Orthorhombic Ga5Sb2AsS3 from first principles

Ga5Sb2AsS3 was derived from Ga5As3Se3 (Pmm2; itself a constructed crystal) by replacing 66.7% of the As by Sb in an ordered pattern, then replacing Se by S.

r2SCAN: meta-GGA DFT (our DFT code), gave the structure
HSE06: hybrid DFT (VASP), at the r2SCAN geometry
PBEsol: plane-wave DFT (our DFT code), relaxed for itself

Computing times, on virtual CPUs of a shared AMD EPYC server
Method | k-points | One run
r2SCAN (our DFT code) | 7×3×5 | 1.7 min on 1 CPU
r2SCAN (VASP) | 7×3×5 | not given
PBEsol (our DFT code) | 7×3×5 | 48 s on 1 CPU
r2SCAN+SOC (our DFT code) | 7×3×5 | 67 s on 4 CPUs
TASK (GPAW) | 7×3×5 | not given
HISS (our DFT code) | 4×2×3 | 89 s on 2 CPUs
HSE06 (VASP) | 4×2×3 | not given
One run is the wall time to compute the 11-atom cell from scratch, at fixed geometry with those k-points, plus any analysis of its bands, orbitals and charges, which differs between methods.

Spin-orbit coupling is left out of the properties listed below, though the crystal holds Sb. The formation energy's elemental references include the S8 molecule.

{"space_group": "Pmm2 (No. 25)", "abc_angstrom": [4.027, 12.074, 5.828], "angles": [90, 90, 90], "sites": [["Ga", "1a", 0, 0, 0.0029], ["Ga", "2g", 0, 0.3486, 0.0341], ["Ga", "2h", 0.5, 0.1721, 0.4738], ["As", "1c", 0.5, 0, 0.2454], ["Sb", "2g", 0, 0.179, 0.7506], ["S", "1b", 0, 0.5, 0.8225], ["S", "2h", 0.5, 0.3347, 0.2621]]}

At 0 K, PBEsol finds no imaginary vibration at the zone centre.

Property | Method and value
Band gap (eV) | r2SCAN gives 0.51, HSE06 gives 0.93, PBEsol gives 0.15
Formation energy (eV/atom) | r2SCAN gives −0.480, PBEsol gives −0.352
Volume per atom (Å³) | r2SCAN gives 25.76, PBEsol gives 25.50
Bulk modulus (GPa) | PBEsol gives 38
Harmonic-mean electron mass (m_e) | r2SCAN gives 0.224

In r2SCAN the gap is indirect. The hybrid HISS in our DFT code disagrees on the band gap, giving 1.19 eV.